Relaxed point defects in RbZnP (P63/mmc)

Each is one defect in a periodic cell, named by the atoms that it adds and removes. Nearby atoms may have rearranged, and its site needn't be the most stable one. Unless it was free, the lattice is the bulk crystal's, which may come from another functional.

P in place of one Rb atom (P19Rb17Zn18, charge -3, atomic moments summing to 0.5 μB), relaxed in r2SCAN:
54
Lattice="0 0 10.8531 12.2483 0 0 6.1242 10.6074 0" pbc="T T T"
Rb 14.129 3.272 0.027
Rb 16.47 7.325 0.036
Rb 12.269 7.057 0.059
Zn 10.506 0.994 2.062
P 8.239 2.298 2.593
Zn 6.172 1.183 2.667
P 4.097 2.328 2.716
Zn 8.172 4.639 2.668
Zn 4.088 4.692 2.69
Zn 12.272 4.681 2.739
P 6.147 5.859 2.716
P 10.218 5.879 2.709
P 14.303 5.87 2.741
Zn 10.216 8.233 2.749
Zn 14.329 8.222 2.742
P 12.261 9.402 2.721
Zn 2.017 1.154 2.775
Zn 6.129 8.24 2.779
P 12.287 2.37 2.901
P 8.186 9.401 2.862
P 16.345 9.358 2.908
Rb 12.167 0.03 5.422
Rb 6.123 3.521 5.409
Rb 10.224 3.527 5.367
Rb 8.2 7.015 5.427
Rb 10.262 10.585 5.425
Rb 14.318 10.594 5.356
Rb 14.221 3.548 5.533
Rb 12.288 7.045 5.486
Rb 16.296 7.107 5.532
P 10.082 1.252 7.746
P 2.067 1.153 7.929
P 6.161 8.233 7.973
P 6.093 1.186 8.137
Zn 4.049 2.353 8.113
Zn 8.113 2.396 8.077
P 8.144 4.745 8.142
Zn 6.107 5.916 8.117
Zn 8.167 9.426 8.084
P 4.066 4.718 8.21
Zn 10.244 5.87 8.178
P 10.242 8.235 8.158
Zn 12.297 9.419 8.176
P 12.252 4.65 8.269
Zn 14.262 5.915 8.291
P 14.36 8.286 8.257
Zn 12.163 2.094 8.472
Zn 16.528 9.636 8.513
P 11.313 0.524 10.456
Rb 6.092 3.54 10.824
Rb 10.159 3.595 10.84
Rb 14.202 10.605 10.842
Rb 8.05 7.256 10.852
Rb 9.972 10.599 10.851

P in place of one Zn atom (P19Rb18Zn17, charge +1), loosely relaxed in r2SCAN:
54
Lattice="0 0 10.8531 12.2483 0 0 6.1242 10.6074 0" pbc="T T T"
Rb 8.179 0.001 0.014
Rb 6.123 3.536 0.04
Rb 4.088 7.066 0.036
Rb 8.16 7.068 0.031
Rb 12.247 7.056 0.009
Rb 10.194 10.606 0.013
Rb 10.207 3.538 0.056
Rb 14.286 3.535 0.054
Rb 18.37 10.606 0.055
Zn 2.039 1.173 2.715
Zn 6.122 1.172 2.701
Zn 10.205 1.173 2.716
P 4.081 2.351 2.714
P 8.163 2.351 2.715
P 12.246 2.353 2.726
Zn 4.079 4.706 2.718
Zn 8.163 4.707 2.718
Zn 12.246 4.708 2.714
P 6.121 5.888 2.723
P 10.205 5.888 2.706
P 14.287 5.888 2.711
Zn 6.122 8.244 2.717
Zn 10.202 8.241 2.694
Zn 14.289 8.241 2.698
P 8.164 9.424 2.704
P 12.246 9.423 2.675
P 16.328 9.424 2.708
Rb 12.257 0.025 5.392
Rb 6.123 3.54 5.401
Rb 10.238 3.531 5.397
Rb 14.26 3.524 5.402
Rb 4.085 7.066 5.397
Rb 8.159 7.067 5.395
Rb 12.247 7.086 5.375
Rb 10.22 10.595 5.375
Rb 14.274 10.594 5.377
P 1.978 1.235 8.006
P 10.28 1.238 7.987
P 12.249 4.639 8.049
P 6.124 1.164 8.134
Zn 4.1 2.414 8.145
Zn 8.151 2.413 8.145
Zn 10.167 5.892 8.127
Zn 14.338 5.889 8.133
P 10.211 8.262 8.111
P 14.287 8.258 8.123
Zn 8.128 9.425 8.118
Zn 12.249 9.426 8.134
Zn 16.373 9.42 8.123
P 4.102 4.732 8.174
P 8.158 4.728 8.173
Zn 6.131 5.904 8.17
P 6.126 8.245 8.157
P 12.242 2.35 8.567

Rb in place of one P atom (P17Rb19Zn18, charge +2), loosely relaxed in r2SCAN:
54
Lattice="0 0 10.8531 12.2483 0 0 6.1242 10.6074 0" pbc="T T T"
Zn 9.314 0.802 2.725
Zn 2.856 0.87 2.702
Zn 6.133 1.225 2.71
Rb 12.183 1.617 2.72
P 4.225 2.55 2.712
P 8.045 2.554 2.703
Zn 12.254 4.828 2.705
Zn 4.055 4.917 2.71
Zn 8.203 4.929 2.712
P 6.127 5.987 2.713
P 10.241 6.003 2.718
P 14.269 5.998 2.711
Zn 6.134 8.292 2.714
Zn 10.247 8.305 2.714
Zn 14.237 8.295 2.717
P 8.185 9.43 2.707
P 16.309 9.399 2.727
P 12.248 9.517 2.715
Rb 12.253 7.04 5.436
Rb 2.121 3.605 5.451
Rb 6.135 3.6 5.468
Rb 10.135 3.604 5.463
Rb 8.197 7.088 5.467
Rb 16.315 7.082 5.465
Rb 6.132 10.466 5.636
Rb 10.286 10.583 5.563
Rb 14.211 10.569 5.59
P 2.056 1.183 8.137
P 6.13 1.189 8.139
P 10.21 1.181 8.14
Zn 4.096 2.377 8.134
Zn 8.168 2.375 8.141
Zn 12.258 2.368 8.136
P 4.085 4.727 8.131
P 8.173 4.726 8.142
P 12.251 4.707 8.136
Zn 6.129 5.886 8.139
Zn 10.221 5.894 8.139
Zn 14.284 5.889 8.139
P 6.134 8.229 8.144
P 10.218 8.241 8.14
P 14.29 8.237 8.144
Zn 8.194 9.422 8.141
Zn 12.252 9.414 8.141
Zn 16.322 9.415 8.144
Rb 6.128 10.473 10.649
Rb 10.287 10.582 10.71
Rb 14.211 10.575 10.697
Rb 2.122 3.602 10.821
Rb 6.126 3.604 10.807
Rb 10.137 3.607 10.817
Rb 12.251 7.04 10.844
Rb 8.193 7.087 10.815
Rb 16.31 7.081 10.815

Rb in place of one P atom (P17Rb19Zn18, charge +4), relaxed in r2SCAN:
54
Lattice="0 0 10.8531 12.2483 0 0 6.1242 10.6074 0" pbc="T T T"
Rb 12.234 2.261 2.599
Zn 2.836 0.737 2.716
Zn 9.404 0.729 2.713
Zn 6.122 1.125 2.693
P 4.18 2.442 2.689
P 8.07 2.44 2.688
Zn 4.154 4.756 2.698
Zn 8.1 4.754 2.697
Zn 12.251 5.564 2.709
P 6.127 5.915 2.692
P 10.099 5.919 2.693
P 14.402 5.92 2.697
Zn 6.123 8.205 2.694
Zn 10.252 8.258 2.693
Zn 14.242 8.257 2.695
P 8.151 9.324 2.701
P 16.343 9.322 2.699
P 12.248 9.425 2.707
Rb 6.126 3.541 5.504
Rb 4.087 7.073 5.503
Rb 8.166 7.072 5.502
Rb 2.148 3.596 5.578
Rb 10.104 3.598 5.581
Rb 12.25 7.144 5.603
Rb 6.128 10.483 5.599
Rb 10.278 10.569 5.613
Rb 14.223 10.568 5.614
P 2.045 1.186 8.142
P 6.127 1.188 8.131
P 10.211 1.186 8.14
Zn 4.099 2.368 8.124
Zn 8.156 2.366 8.124
Zn 12.252 2.365 8.14
P 4.096 4.725 8.11
P 8.159 4.724 8.111
P 12.252 4.719 8.13
Zn 6.128 5.902 8.112
Zn 10.202 5.907 8.119
Zn 14.302 5.907 8.119
P 6.126 8.247 8.111
P 10.204 8.251 8.126
P 14.297 8.251 8.129
Zn 8.174 9.426 8.123
Zn 12.25 9.433 8.132
Zn 16.327 9.426 8.123
Rb 6.124 10.442 10.643
Rb 14.223 10.569 10.65
Rb 2.174 3.619 10.662
Rb 6.126 3.552 10.737
Rb 10.075 3.618 10.659
Rb 4.089 7.069 10.742
Rb 8.16 7.069 10.74
Rb 12.247 7.14 10.657
Rb 10.269 10.569 10.652

Rb in place of one P atom (P17Rb19Zn18, charge -2), loosely relaxed in r2SCAN:
54
Lattice="0 0 10.8531 12.2483 0 0 6.1242 10.6074 0" pbc="T T T"
Rb 14.236 3.572 0.034
Rb 10.215 3.66 0.002
Rb 6.062 3.488 0.091
Rb 12.245 7.076 0.054
Rb 16.338 7.146 0.06
Rb 8.154 7.178 0.051
Zn 2.643 0.91 1.907
Zn 9.878 1.138 2.042
P 10.169 6.007 2.608
P 14.273 6.011 2.587
Zn 4.046 4.807 2.731
Zn 8.142 4.798 2.691
P 6.102 5.957 2.658
Zn 10.17 8.333 2.718
Zn 14.324 8.345 2.73
P 12.231 9.517 2.66
Zn 6.076 1.286 2.818
Zn 6.109 8.294 2.759
P 8.098 2.456 2.877
P 16.334 9.507 2.925
P 4.066 2.479 2.987
Zn 12.215 4.853 2.992
P 8.136 9.444 2.986
Rb 12.509 1.679 3.39
Rb 8.149 0.066 5.342
Rb 4.065 0.041 5.375
Rb 10.075 3.606 5.448
Rb 4.077 6.997 5.422
Rb 8.192 6.975 5.425
Rb 12.256 7.069 5.366
Rb 2.136 3.678 5.513
Rb 6.135 3.666 5.462
Rb 6.044 10.231 5.688
P 2.033 1.166 7.984
P 6.134 1.186 8.034
P 10.198 1.171 8.036
P 10.209 8.229 8.043
Zn 12.26 9.412 8.03
Zn 12.242 2.345 8.061
Zn 4.073 2.351 8.113
Zn 8.164 2.361 8.121
P 14.29 8.237 8.093
Zn 8.169 9.408 8.12
P 4.074 4.708 8.242
P 8.166 4.714 8.226
P 12.247 4.705 8.151
Zn 6.122 5.862 8.225
Zn 10.217 5.889 8.163
Zn 14.278 5.89 8.193
P 6.115 8.199 8.233
Zn 16.308 9.414 8.169
Rb 10.485 10.441 10.581
Rb 14.192 10.551 10.731
Rb 6.16 10.54 10.79

Rb in place of one P atom (P17Rb19Zn18, charge +3, atomic moments summing to 0.5 μB), relaxed in r2SCAN:
54
Lattice="0 0 10.8531 12.2483 0 0 6.1242 10.6074 0" pbc="T T T"
Zn 9.322 0.747 2.702
Zn 2.847 0.809 2.694
Zn 6.126 1.188 2.697
Rb 12.178 1.828 2.656
P 4.2 2.503 2.703
P 8.058 2.503 2.693
Zn 4.102 4.844 2.693
Zn 8.167 4.851 2.699
Zn 12.259 5.134 2.717
P 6.133 5.948 2.697
P 10.177 5.986 2.696
P 14.34 5.98 2.69
Zn 6.134 8.245 2.695
Zn 10.255 8.301 2.695
Zn 14.244 8.289 2.693
P 8.165 9.386 2.693
P 16.333 9.366 2.703
P 12.254 9.486 2.702
Rb 2.128 3.61 5.509
Rb 6.13 3.572 5.488
Rb 10.122 3.611 5.523
Rb 8.182 7.076 5.483
Rb 12.256 7.098 5.502
Rb 16.324 7.073 5.479
Rb 6.131 10.47 5.627
Rb 10.283 10.577 5.587
Rb 14.213 10.568 5.607
P 2.048 1.185 8.128
P 6.126 1.19 8.124
P 10.21 1.183 8.129
Zn 4.094 2.375 8.121
Zn 8.161 2.374 8.125
Zn 12.254 2.369 8.127
P 4.089 4.726 8.12
P 8.167 4.727 8.125
P 12.252 4.714 8.128
Zn 6.128 5.895 8.12
Zn 10.216 5.9 8.124
Zn 14.291 5.896 8.125
P 6.129 8.241 8.114
P 10.214 8.244 8.122
P 14.289 8.241 8.125
Zn 8.185 9.422 8.117
Zn 12.249 9.423 8.125
Zn 16.32 9.417 8.119
Rb 6.126 10.447 10.613
Rb 14.212 10.57 10.644
Rb 2.133 3.612 10.735
Rb 10.117 3.619 10.725
Rb 10.281 10.575 10.659
Rb 6.125 3.575 10.762
Rb 8.18 7.079 10.763
Rb 12.251 7.096 10.753
Rb 16.326 7.075 10.764

Rb in place of one P atom (P17Rb19Zn18, charge +1, atomic moments summing to 0.5 μB), loosely relaxed in r2SCAN:
54
Lattice="0 0 10.8531 12.2483 0 0 6.1242 10.6074 0" pbc="T T T"
Rb 12.253 7.032 0
P 4.201 2.542 2.525
P 8.182 9.483 2.547
Rb 12.126 1.535 2.596
Zn 12.267 4.755 2.63
Zn 9.26 0.75 2.72
Zn 6.103 1.247 2.679
Zn 4.076 4.882 2.701
Zn 8.213 4.948 2.731
P 6.134 5.988 2.73
P 14.291 5.996 2.737
Zn 6.198 8.293 2.698
Zn 10.207 8.322 2.699
Zn 14.223 8.282 2.725
P 16.309 9.376 2.703
P 12.243 9.524 2.733
P 8.058 2.544 2.755
P 10.252 6.024 2.755
Zn 2.704 0.989 3.118
Rb 2.124 3.617 5.432
Rb 6.086 3.587 5.447
Rb 12.258 7.045 5.415
Rb 10.184 3.599 5.46
Rb 8.202 7.129 5.467
Rb 16.327 7.084 5.453
Rb 6.201 10.494 5.615
Rb 10.327 10.525 5.621
Rb 14.196 10.582 5.607
P 10.22 1.178 8.137
Zn 8.174 2.371 8.129
P 4.097 4.727 8.136
P 8.178 4.724 8.099
P 12.256 4.713 8.133
Zn 6.135 5.894 8.122
Zn 10.224 5.892 8.13
Zn 14.294 5.883 8.125
P 6.143 8.237 8.128
P 14.291 8.233 8.129
Zn 16.33 9.407 8.115
P 2.057 1.182 8.209
P 6.131 1.192 8.156
Zn 4.093 2.37 8.162
Zn 12.268 2.372 8.155
P 10.224 8.236 8.178
Zn 8.203 9.427 8.175
Zn 12.25 9.411 8.158
Rb 6.133 10.444 10.605
Rb 14.196 10.561 10.672
Rb 4.119 0.044 10.824
Rb 2.12 3.602 10.812
Rb 6.169 3.627 10.785
Rb 10.137 3.613 10.817
Rb 8.198 7.061 10.792
Rb 16.315 7.081 10.818

Rb in place of one P atom (P17Rb19Zn18, charge -1, atomic moments summing to 0.5 μB), loosely relaxed in r2SCAN:
54
Lattice="0 0 10.8531 12.2483 0 0 6.1242 10.6074 0" pbc="T T T"
Rb 10.208 3.591 0.02
Rb 14.261 3.586 0.014
Rb 12.245 7.058 0.036
Rb 8.159 7.174 0.029
Rb 6.02 3.498 0.073
Rb 16.328 7.112 0.055
Zn 2.668 0.906 1.86
Zn 9.842 1.107 2.328
P 10.167 6.002 2.608
P 14.27 5.996 2.646
Zn 4.05 4.797 2.743
Zn 8.143 4.808 2.67
P 6.1 5.955 2.68
Zn 6.133 8.291 2.737
Zn 10.155 8.328 2.712
Zn 14.271 8.334 2.72
P 12.217 9.512 2.658
Zn 6.026 1.263 2.793
P 8.052 2.451 2.783
P 16.321 9.482 2.839
Zn 12.2 4.853 2.858
P 4.048 2.478 3.013
P 8.134 9.452 2.97
Rb 12.678 1.747 3.462
Rb 4.059 0.032 5.38
Rb 8.135 0.047 5.369
Rb 10.079 3.608 5.421
Rb 4.078 7.04 5.424
Rb 8.186 6.983 5.431
Rb 12.235 7.063 5.364
Rb 6.159 3.645 5.465
Rb 14.398 3.731 5.543
Rb 6.023 10.236 5.684
P 2.033 1.169 7.966
P 6.135 1.185 8.034
P 10.211 8.222 8.038
Zn 12.264 9.413 8.03
P 10.2 1.175 8.064
Zn 12.246 2.348 8.062
Zn 4.076 2.351 8.106
Zn 8.163 2.364 8.133
P 12.244 4.705 8.145
P 14.293 8.242 8.105
Zn 8.176 9.413 8.106
P 4.08 4.716 8.216
P 8.168 4.712 8.23
Zn 6.126 5.87 8.221
Zn 10.214 5.882 8.155
Zn 14.277 5.896 8.183
P 6.12 8.21 8.245
Zn 16.314 9.417 8.18
Rb 10.506 10.404 10.561
Rb 8.116 0.003 10.755
Rb 6.15 10.582 10.814

Zn in place of one P atom (P17Rb18Zn19, charge +3), relaxed in r2SCAN:
54
Lattice="0 0 10.8531 12.2483 0 0 6.1242 10.6074 0" pbc="T T T"
Zn 2.477 0.912 2.699
Zn 9.751 0.9 2.691
Zn 6.123 1.146 2.693
P 4.126 2.4 2.704
P 8.119 2.404 2.695
Zn 12.304 2.477 2.713
Zn 4.115 4.731 2.692
Zn 8.124 4.734 2.692
Zn 12.245 5.191 2.702
P 6.12 5.874 2.7
P 10.132 5.917 2.705
P 14.355 5.918 2.703
Zn 6.125 8.174 2.697
Zn 10.257 8.288 2.697
Zn 14.241 8.286 2.693
P 8.134 9.338 2.706
P 16.361 9.337 2.698
P 12.248 9.439 2.7
Rb 6.128 3.534 5.493
Rb 2.103 3.566 5.529
Rb 10.15 3.562 5.527
Rb 4.089 7.065 5.502
Rb 8.161 7.06 5.505
Rb 12.25 7.119 5.547
Rb 6.12 10.543 5.523
Rb 10.252 10.584 5.552
Rb 14.248 10.582 5.556
P 2.043 1.182 8.125
P 6.126 1.183 8.129
P 10.212 1.182 8.135
Zn 4.091 2.362 8.125
Zn 8.164 2.361 8.133
Zn 12.251 2.361 8.13
P 4.089 4.718 8.119
P 8.165 4.716 8.134
P 12.251 4.716 8.127
Zn 6.127 5.897 8.129
Zn 10.207 5.898 8.133
Zn 14.295 5.901 8.127
P 10.205 8.25 8.133
P 6.126 8.251 8.131
P 14.296 8.251 8.133
Zn 8.168 9.431 8.131
Zn 12.249 9.43 8.133
Zn 16.333 9.43 8.134
Rb 2.105 3.569 10.725
Rb 10.15 3.566 10.732
Rb 12.247 7.114 10.715
Rb 6.127 10.541 10.739
Rb 10.245 10.585 10.707
Rb 14.243 10.582 10.703
Rb 6.12 3.537 10.76
Rb 4.087 7.06 10.756
Rb 8.157 7.063 10.757

Zn in place of one P atom (P17Rb18Zn19, charge -1), relaxed in r2SCAN:
54
Lattice="0 0 10.8531 12.2483 0 0 6.1242 10.6074 0" pbc="T T T"
Rb 4.067 0 0.007
Rb 12.251 7.046 0.031
Rb 4.1 7.098 0.001
Rb 8.148 7.092 -0.001
Rb 6.122 10.535 0.007
Rb 14.31 10.603 0.014
Zn 2.123 1.237 2.529
Zn 10.124 1.203 2.597
Zn 12.228 2.278 2.644
P 10.199 5.866 2.612
P 14.314 5.877 2.627
Zn 6.121 1.157 2.696
P 8.091 2.346 2.679
P 4.152 2.355 2.667
Zn 4.105 4.7 2.683
Zn 8.15 4.694 2.685
P 6.129 5.898 2.71
Zn 10.188 8.233 2.716
Zn 14.301 8.23 2.718
Zn 6.12 8.253 2.747
P 12.241 9.392 2.713
P 8.169 9.429 2.818
P 16.311 9.408 2.8
Zn 12.276 4.767 3.017
Rb 4.076 0.024 5.377
Rb 8.171 0.02 5.375
Rb 12.236 0.078 5.368
Rb 2.134 3.527 5.413
Rb 6.124 3.535 5.395
Rb 10.117 3.525 5.408
Rb 4.077 7.052 5.408
Rb 8.17 7.051 5.415
Rb 12.242 7.063 5.439
P 2.045 1.182 8.108
P 6.128 1.183 8.125
P 10.208 1.183 8.123
Zn 4.086 2.362 8.13
Zn 8.168 2.361 8.132
Zn 12.251 2.364 8.129
P 4.092 4.723 8.141
P 8.166 4.722 8.145
P 12.249 4.719 8.147
Zn 6.128 5.904 8.125
Zn 10.212 5.897 8.143
Zn 14.289 5.898 8.137
P 6.126 8.258 8.097
P 10.21 8.256 8.135
P 14.293 8.255 8.128
Zn 8.168 9.441 8.105
Zn 12.251 9.435 8.132
Zn 16.333 9.441 8.109
Rb 6.131 3.538 10.848
Rb 10.199 3.535 10.845
Rb 2.069 3.563 10.831

Zn in place of one P atom (P17Rb18Zn19, charge -3), relaxed in r2SCAN:
54
Lattice="0 0 10.8531 12.2483 0 0 6.1242 10.6074 0" pbc="T T T"
Rb 6.127 3.555 0.027
Rb 8.191 7.047 0.031
Rb 4.109 7.096 0.017
Rb 4.069 0.029 0.062
Rb 8.208 0.023 0.074
Rb 2.064 3.522 0.054
Rb 10.189 3.532 0.08
Rb 12.235 7.022 0.059
Rb 6.129 10.606 0.074
P 14.317 5.926 2.598
P 8.191 9.387 2.6
Zn 2.046 1.186 2.724
Zn 6.125 1.198 2.712
Zn 10.213 1.191 2.738
P 8.124 2.35 2.72
P 4.125 2.352 2.708
Zn 12.253 2.362 2.717
Zn 4.082 4.708 2.7
Zn 8.165 4.707 2.734
Zn 12.248 4.735 2.693
P 6.123 5.885 2.712
Zn 6.126 8.245 2.705
Zn 10.187 8.238 2.734
Zn 14.317 8.236 2.69
P 12.251 9.415 2.711
P 16.31 9.392 2.789
P 10.176 5.928 2.853
Rb 2.052 3.538 5.348
Rb 4.047 0.025 5.356
Rb 8.184 0.022 5.362
Rb 10.198 3.517 5.376
Rb 6.124 3.554 5.396
Rb 12.264 7.02 5.363
Rb 8.139 7.099 5.411
Rb 16.307 7.053 5.386
Rb 6.124 10.582 5.355
P 2.044 1.177 8.122
P 6.128 1.191 8.142
Zn 4.076 2.363 8.13
Zn 8.177 2.364 8.141
Zn 12.251 2.357 8.144
P 4.084 4.723 8.146
P 8.174 4.725 8.131
P 12.249 4.713 8.134
Zn 6.126 5.9 8.135
Zn 10.215 5.895 8.137
Zn 14.286 5.891 8.139
P 6.126 8.252 8.141
P 10.213 8.259 8.133
P 14.29 8.255 8.143
Zn 12.251 9.437 8.139
Zn 16.335 9.438 8.133
P 10.21 1.177 8.163
Zn 8.165 9.438 8.153

Zn in place of one P atom (P17Rb18Zn19, charge +2, atomic moments summing to 0.5 μB), relaxed in r2SCAN:
54
Lattice="0 0 10.8531 12.2483 0 0 6.1242 10.6074 0" pbc="T T T"
Zn 2.306 1.068 2.689
Zn 6.128 1.131 2.687
Zn 9.953 1.066 2.72
Zn 12.244 2.214 2.706
P 4.148 2.366 2.698
P 8.105 2.367 2.705
Zn 4.131 4.701 2.699
Zn 8.115 4.7 2.695
Zn 12.253 5.124 2.696
P 6.124 5.897 2.699
P 10.141 5.89 2.701
P 14.356 5.897 2.705
Zn 6.115 8.223 2.689
Zn 10.226 8.278 2.69
Zn 14.27 8.276 2.688
P 8.141 9.394 2.706
P 12.246 9.407 2.699
P 16.342 9.392 2.701
Rb 6.125 3.529 5.461
Rb 2.091 3.556 5.467
Rb 10.159 3.555 5.473
Rb 4.089 7.071 5.462
Rb 8.16 7.067 5.462
Rb 12.251 7.121 5.509
Rb 6.121 10.552 5.485
Rb 10.236 10.598 5.481
Rb 14.265 10.594 5.485
P 2.043 1.185 8.122
P 6.127 1.182 8.129
P 10.212 1.184 8.135
Zn 4.089 2.362 8.126
Zn 8.165 2.36 8.134
Zn 12.252 2.364 8.129
P 4.087 4.717 8.122
P 8.167 4.716 8.136
P 12.252 4.718 8.128
Zn 6.127 5.897 8.13
Zn 10.206 5.899 8.131
Zn 14.296 5.9 8.128
P 6.127 8.253 8.13
P 10.206 8.254 8.127
P 14.296 8.255 8.132
Zn 8.171 9.434 8.127
Zn 12.252 9.437 8.129
Zn 16.332 9.433 8.134
Rb 12.248 7.12 10.748
Rb 6.124 3.528 10.801
Rb 2.089 3.559 10.789
Rb 10.162 3.552 10.793
Rb 4.089 7.065 10.802
Rb 8.156 7.067 10.8
Rb 6.125 10.553 10.774
Rb 10.235 10.594 10.771
Rb 14.264 10.597 10.784

Zn in place of one P atom (P17Rb18Zn19, charge -2, atomic moments summing to 0.5 μB), relaxed in r2SCAN:
54
Lattice="0 0 10.8531 12.2483 0 0 6.1242 10.6074 0" pbc="T T T"
Rb 2.094 3.537 0.031
Rb 6.132 3.545 0.025
Rb 10.167 3.543 0.044
Rb 12.251 7.034 0.037
Rb 4.096 7.071 0.011
Rb 8.176 7.059 0.018
Rb 4.067 0.023 0.055
Rb 8.195 0.021 0.059
Rb 12.247 0.018 0.066
Zn 12.26 4.747 2.615
P 8.185 9.403 2.646
Zn 6.125 1.181 2.709
P 8.109 2.35 2.728
Zn 12.244 2.322 2.734
P 4.141 2.355 2.707
Zn 4.097 4.702 2.713
Zn 8.151 4.7 2.726
P 6.125 5.894 2.709
P 14.322 5.9 2.704
Zn 6.121 8.248 2.697
Zn 10.19 8.233 2.712
Zn 14.307 8.23 2.696
P 12.247 9.406 2.716
P 16.305 9.396 2.692
Zn 2.086 1.212 2.774
Zn 10.176 1.201 2.766
P 10.183 5.897 2.778
Rb 4.052 0.016 5.375
Rb 8.193 0.02 5.371
Rb 6.12 3.544 5.405
Rb 10.186 3.533 5.389
Rb 2.054 3.553 5.389
Rb 12.257 7.038 5.377
Rb 4.082 7.073 5.401
Rb 8.148 7.09 5.413
Rb 6.116 10.575 5.373
P 2.044 1.182 8.14
P 6.128 1.185 8.137
Zn 4.081 2.361 8.147
Zn 8.174 2.362 8.128
Zn 12.249 2.361 8.138
P 4.085 4.721 8.139
P 8.168 4.721 8.128
P 12.251 4.716 8.134
Zn 6.127 5.9 8.142
Zn 10.216 5.895 8.138
Zn 14.286 5.895 8.133
P 6.13 8.256 8.149
P 10.211 8.255 8.141
P 14.292 8.256 8.135
Zn 12.252 9.434 8.14
Zn 16.336 9.438 8.142
P 10.208 1.179 8.155
Zn 8.169 9.441 8.152

Zn in place of one Rb atom (P18Rb17Zn19, charge +1), relaxed in r2SCAN:
54
Lattice="0 0 10.8531 12.2483 0 0 6.1242 10.6074 0" pbc="T T T"
Zn 18.347 10.596 1.984
Zn 12.224 4.764 2.618
P 10.166 5.862 2.645
Zn 10.25 8.188 2.628
Zn 14.189 8.188 2.63
Zn 6.096 1.156 2.677
Zn 10.068 1.22 2.749
P 12.223 2.302 2.718
P 4.096 2.361 2.704
P 8.099 2.359 2.701
Zn 4.054 4.696 2.675
Zn 8.137 4.697 2.675
P 6.095 5.839 2.693
P 14.279 5.865 2.651
Zn 6.097 8.113 2.743
P 8.116 9.427 2.71
P 12.222 9.432 2.663
P 16.328 9.427 2.706
Zn 2.129 1.22 2.752
Rb 6.102 3.528 5.442
Rb 10.188 3.562 5.451
Rb 14.265 3.561 5.453
Rb 8.175 7.042 5.45
Rb 16.278 7.044 5.454
Rb 12.225 7.057 5.46
Rb 10.216 10.579 5.457
Rb 14.237 10.576 5.458
Rb 18.352 10.592 5.535
P 2.036 1.175 8.033
P 10.182 1.181 8.032
P 6.109 8.238 8.04
P 6.105 1.181 8.124
Zn 12.235 2.319 8.119
Zn 4.061 2.36 8.102
Zn 8.149 2.359 8.102
P 4.062 4.714 8.134
P 8.147 4.714 8.136
P 12.23 4.701 8.137
Zn 6.104 5.895 8.105
Zn 10.191 5.895 8.145
Zn 14.27 5.896 8.145
P 10.188 8.253 8.127
P 14.282 8.255 8.125
Zn 8.123 9.441 8.121
Zn 12.236 9.434 8.142
Zn 16.348 9.446 8.122
Rb 12.225 7.061 10.742
Rb 3.957 0.007 10.772
Rb 8.247 0.006 10.77
Rb 1.981 3.419 10.773
Rb 10.22 3.418 10.772
Rb 6.099 3.522 10.783
Rb 4.126 7.144 10.771
Rb 8.074 7.144 10.772
